Relaxed structures: Fm-3m MgS(100) on Pn-3m SiC2N4(110)

9 cells of MgS(100) on 2 of SiC2N4(110), with [02-1] along [1-11]; the film is strained by +4.7% and −1.3% in the plane and −0.8% along its normal. The learned potential PET-MAD placed the film on the substrate, for up to three pairs of terminations. DFT then relaxed up to 6 Å on each side of the interface, with the rest of the substrate held and the rest of the film rigid, and the same atoms of each slab alone.

The interface (32 C, 63 Mg, 64 N, 63 S and 16 Si atoms), relaxed in r2SCAN+rVV10:
238
Lattice="6.6394 9.3895 0 -6.6394 9.3895 0 0 0 50.4" pbc="T T F"
N 1.835 4.974 7.101
N 1.835 14.364 7.101
C 1.459 5.056 8.217
C 1.459 14.445 8.217
N 1.134 5.14 9.442
N 1.134 14.53 9.442
N -1.977 10.89 10.324
N 4.663 10.89 10.324
C -1.572 2.673 10.44
C -1.572 12.063 10.44
N -1.087 3.739 10.51
Si -0.046 5.148 10.546
N -1.181 6.465 10.462
N -1.087 13.129 10.51
Si -0.046 14.537 10.546
N -1.181 15.854 10.462
C -1.906 7.362 10.677
C 4.734 7.362 10.677
N -2.762 8.237 10.921
N 3.877 8.237 10.921
Si -2.95 9.831 11.075
Si 3.689 9.831 11.075
N -4.212 10.392 11.976
N 2.428 10.392 11.976
N 0.525 5.235 12.136
N 0.525 14.624 12.136
C -4.943 9.843 12.8
C 1.696 9.843 12.8
C 1.457 4.982 12.862
C 1.457 14.372 12.862
N 2.354 4.695 13.608
N -5.674 9.389 13.608
N 0.966 9.389 13.608
N 2.354 14.084 13.608
Si 0 0 14.974
N -0.966 1.366 14.974
C -1.66 2.347 14.974
N -2.354 3.329 14.974
Si -3.32 4.695 14.974
Si 3.32 4.695 14.974
N -2.354 6.061 14.974
N 4.286 6.061 14.974
C -1.66 7.042 14.974
C 4.98 7.042 14.974
N -0.966 8.024 14.974
N 5.673 8.024 14.974
Si 0 9.389 14.974
N -0.966 10.755 14.974
C -1.66 11.737 14.974
N -2.354 12.718 14.974
N 2.354 4.695 16.34
N -5.674 9.389 16.34
N 0.966 9.389 16.34
N 2.354 14.084 16.34
C 1.66 4.695 17.322
C -4.98 9.389 17.322
C 1.66 9.389 17.322
C 1.66 14.084 17.322
N 0.966 4.695 18.303
N -4.286 9.389 18.303
N 2.354 9.389 18.303
N 0.966 14.084 18.303
C -1.66 2.347 19.669
N -0.966 3.329 19.669
Si 0 4.695 19.669
N -0.966 6.061 19.669
C -1.66 7.042 19.669
C 4.98 7.042 19.669
N -2.354 8.024 19.669
N 4.286 8.024 19.669
Si -3.32 9.389 19.669
Si 3.32 9.389 19.669
N -2.354 10.755 19.669
N 4.286 10.755 19.669
C -1.66 11.737 19.669
N -0.966 12.718 19.669
Si 0 14.084 19.669
N -0.966 15.45 19.669
N 2.309 9.33 21.025
N -4.323 9.376 21.018
N 0.977 4.669 21.064
N 0.958 14.062 21.071
C 1.294 8.801 21.411
C -5.383 9.113 21.519
N 0.285 8.259 21.817
C 1.684 4.544 22.03
N 0.195 18.235 22.046
C 1.273 13.792 22.196
N -1.338 10.258 22.654
C -1.565 11.418 22.868
N 2.348 4.416 23.044
N -1.738 12.615 22.968
Si -0.789 8.713 23.063
N -2.009 15.314 23.139
N -2.093 7.61 23.165
N 1.592 13.525 23.343
N 5.379 10.703 23.397
Si 6.283 9.286 23.6
C 4.815 11.744 23.55
C -1.679 16.36 23.624
N -2.335 3.457 23.655
Si -2.7 13.823 23.652
C -2.666 6.775 23.802
N 5.267 8.022 24.174
Si 2.975 13.655 24.311
N -3.306 5.96 24.466
N 0.042 8.67 24.549
C 1.117 9.37 24.538
C -4.623 10.185 24.459
N -3.621 10.806 24.471
N -5.675 9.485 24.647
N 2.105 10.015 24.595
S -2.555 13.86 25.798
S 2.649 13.046 26.317
Mg -2.82 11.199 26.4
Mg -0.513 8.255 26.623
Mg 2.43 10.205 26.646
S -0.905 5.586 26.72
Mg -3.526 6.287 26.729
Mg 4.675 7.504 26.671
Mg 0.081 13.464 26.75
S 0.45 16.008 26.717
Mg 1.573 5.12 26.842
S 2.151 7.586 26.809
S -3.092 8.694 26.825
Mg -5.706 9.272 26.778
S 4.979 9.979 26.809
S -0.278 10.992 26.765
S 1.31 2.583 26.873
Mg -1.081 3.051 26.936
Mg 1.355 2.49 29.34
Mg -0.925 5.672 29.278
S -3.519 6.09 29.306
S 4.628 7.15 29.3
Mg 2.052 7.702 29.303
S -0.514 8.236 29.314
Mg -3.094 8.783 29.308
S -5.712 9.275 29.345
Mg 4.983 9.836 29.321
S 2.383 10.415 29.26
Mg -0.222 10.854 29.258
S -2.755 11.438 29.319
S 0.162 13.489 29.291
Mg 0.548 16.076 29.273
S -1.348 3.081 29.386
S 1.726 5.095 29.366
Mg 2.761 12.95 29.46
Mg -2.402 13.966 29.498
S 1.295 2.515 31.911
Mg -1.287 3.037 31.911
Mg 1.664 5.124 31.911
S -0.918 5.645 31.911
Mg -3.5 6.167 31.911
Mg 4.615 7.21 31.911
S 2.033 7.732 31.911
Mg -0.549 8.253 31.911
S -3.131 8.775 31.911
Mg -5.713 9.297 31.911
S 4.984 9.818 31.911
Mg 2.402 10.34 31.911
S -0.18 10.862 31.911
Mg -2.762 11.383 31.911
S 2.771 12.948 31.911
Mg 0.189 13.47 31.911
S -2.393 13.991 31.911
S 0.558 16.078 31.911
Mg 1.295 2.515 34.48
S -1.287 3.037 34.48
S 1.664 5.124 34.48
Mg -0.918 5.645 34.48
S -3.5 6.167 34.48
S 4.615 7.21 34.48
Mg 2.033 7.732 34.48
S -0.549 8.253 34.48
Mg -3.131 8.775 34.48
S -5.713 9.297 34.48
Mg 4.984 9.818 34.48
S 2.402 10.34 34.48
Mg -0.18 10.862 34.48
S -2.762 11.383 34.48
Mg 2.771 12.948 34.48
S 0.189 13.47 34.48
Mg -2.393 13.991 34.48
Mg 0.558 16.078 34.48
S 1.295 2.515 37.05
Mg -1.287 3.037 37.05
Mg 1.664 5.124 37.05
S -0.918 5.645 37.05
Mg -3.5 6.167 37.05
Mg 4.615 7.21 37.05
S 2.033 7.732 37.05
Mg -0.549 8.253 37.05
S -3.131 8.775 37.05
Mg -5.713 9.297 37.05
S 4.984 9.818 37.05
Mg 2.402 10.34 37.05
S -0.18 10.862 37.05
Mg -2.762 11.383 37.05
S 2.771 12.948 37.05
Mg 0.189 13.47 37.05
S -2.393 13.991 37.05
S 0.558 16.078 37.05
S -1.287 3.033 39.589
S 1.664 5.12 39.589
S -3.5 6.163 39.589
S 4.615 7.206 39.589
S -0.549 8.249 39.589
S -5.713 9.293 39.589
S 2.402 10.336 39.589
S -2.762 11.379 39.589
S 0.189 13.466 39.589
Mg 1.297 2.514 39.663
Mg -0.916 5.644 39.663
Mg 2.035 7.731 39.663
Mg -3.129 8.774 39.663
Mg 4.986 9.817 39.663
Mg -0.178 10.86 39.663
Mg 2.773 12.947 39.663
Mg -2.391 13.99 39.663
Mg 0.56 16.077 39.663
Mg -1.288 3.036 42.075
Mg 1.663 5.123 42.075
Mg -3.501 6.166 42.075
Mg 4.614 7.209 42.075
Mg -0.55 8.252 42.075
Mg -5.714 9.296 42.075
Mg 2.401 10.339 42.075
Mg -2.764 11.382 42.075
Mg 0.187 13.469 42.075
S 1.296 2.512 42.252
S -0.917 5.642 42.252
S 2.033 7.728 42.252
S -3.131 8.772 42.252
S 4.984 9.815 42.252
S -0.18 10.858 42.252
S 2.771 12.945 42.252
S -2.393 13.988 42.252
S 0.558 16.075 42.252

The strained slab of Fm-3m MgS(100) alone (63 Mg and 63 S atoms), relaxed in r2SCAN+rVV10:
126
Lattice="6.6394 9.3895 0 -6.6394 9.3895 0 0 0 28.8" pbc="T T F"
S -0.557 5.09 6.615
S 2.394 7.177 6.615
S -2.77 8.22 6.615
S 5.344 9.264 6.615
S 0.181 10.307 6.615
S -4.984 11.35 6.615
S 3.131 12.393 6.615
S -2.033 13.437 6.615
S 0.918 15.523 6.615
Mg -0.927 2.483 6.796
Mg 2.024 4.57 6.796
Mg -3.14 5.613 6.796
Mg -0.189 7.7 6.796
Mg -5.353 8.743 6.796
Mg 2.762 9.786 6.796
Mg -2.402 10.829 6.796
Mg 0.548 12.916 6.796
Mg -1.665 16.046 6.796
Mg -0.557 5.093 9.216
Mg 2.394 7.179 9.216
Mg -2.77 8.222 9.216
Mg 5.345 9.266 9.216
Mg 0.181 10.309 9.216
Mg -4.984 11.352 9.216
Mg 3.131 12.395 9.216
Mg -2.033 13.439 9.216
Mg 0.918 15.525 9.216
S -0.926 2.484 9.279
S 2.025 4.571 9.279
S -3.139 5.614 9.279
S -0.188 7.7 9.279
S -5.352 8.744 9.279
S 2.762 9.787 9.279
S -2.401 10.83 9.279
S 0.549 12.917 9.279
S -1.664 16.047 9.279
Mg -0.926 2.488 11.831
Mg 2.025 4.574 11.831
S -0.557 5.096 11.831
Mg -3.139 5.618 11.831
S 2.394 7.183 11.831
Mg -0.188 7.704 11.831
S -2.77 8.226 11.831
Mg -5.352 8.748 11.831
S 5.345 9.269 11.831
Mg 2.763 9.791 11.831
S 0.181 10.312 11.831
Mg -2.401 10.834 11.831
S -4.983 11.356 11.831
S 3.131 12.399 11.831
Mg 0.549 12.921 11.831
S -2.033 13.442 11.831
S 0.918 15.529 11.831
Mg -1.664 16.05 11.831
S -0.926 2.488 14.4
S 2.025 4.574 14.4
Mg -0.557 5.096 14.4
S -3.139 5.618 14.4
Mg 2.394 7.183 14.4
S -0.188 7.704 14.4
Mg -2.77 8.226 14.4
S -5.352 8.748 14.4
Mg 5.345 9.269 14.4
S 2.763 9.791 14.4
Mg 0.181 10.312 14.4
S -2.401 10.834 14.4
Mg -4.983 11.356 14.4
Mg 3.131 12.399 14.4
S 0.549 12.921 14.4
Mg -2.033 13.442 14.4
Mg 0.918 15.529 14.4
S -1.664 16.05 14.4
Mg -0.926 2.488 16.969
Mg 2.025 4.574 16.969
S -0.557 5.096 16.969
Mg -3.139 5.618 16.969
S 2.394 7.183 16.969
Mg -0.188 7.704 16.969
S -2.77 8.226 16.969
Mg -5.352 8.748 16.969
S 5.345 9.269 16.969
Mg 2.763 9.791 16.969
S 0.181 10.312 16.969
Mg -2.401 10.834 16.969
S -4.983 11.356 16.969
S 3.131 12.399 16.969
Mg 0.549 12.921 16.969
S -2.033 13.442 16.969
S 0.918 15.529 16.969
Mg -1.664 16.05 16.969
S -0.926 2.484 19.509
S 2.025 4.57 19.509
S -3.139 5.614 19.509
S -0.189 7.7 19.509
S -5.353 8.744 19.509
S 2.762 9.787 19.509
S -2.402 10.83 19.509
S 0.549 12.917 19.509
S -1.664 16.047 19.509
Mg -0.555 5.095 19.583
Mg 2.396 7.181 19.583
Mg -2.768 8.225 19.583
Mg 5.347 9.268 19.583
Mg 0.183 10.311 19.583
Mg -4.981 11.354 19.583
Mg 3.133 12.398 19.583
Mg -2.031 13.441 19.583
Mg 0.92 15.528 19.583
Mg -0.928 2.487 21.994
Mg 2.023 4.574 21.994
Mg -3.141 5.617 21.994
Mg -0.19 7.703 21.994
Mg -5.354 8.747 21.994
Mg 2.761 9.79 21.994
Mg -2.403 10.833 21.994
Mg 0.548 12.92 21.994
Mg -1.665 16.05 21.994
S -0.557 5.093 22.172
S 2.394 7.179 22.172
S -2.77 8.222 22.172
S 5.345 9.266 22.172
S 0.181 10.309 22.172
S -4.983 11.352 22.172
S 3.132 12.396 22.172
S -2.032 13.439 22.172
S 0.919 15.525 22.172
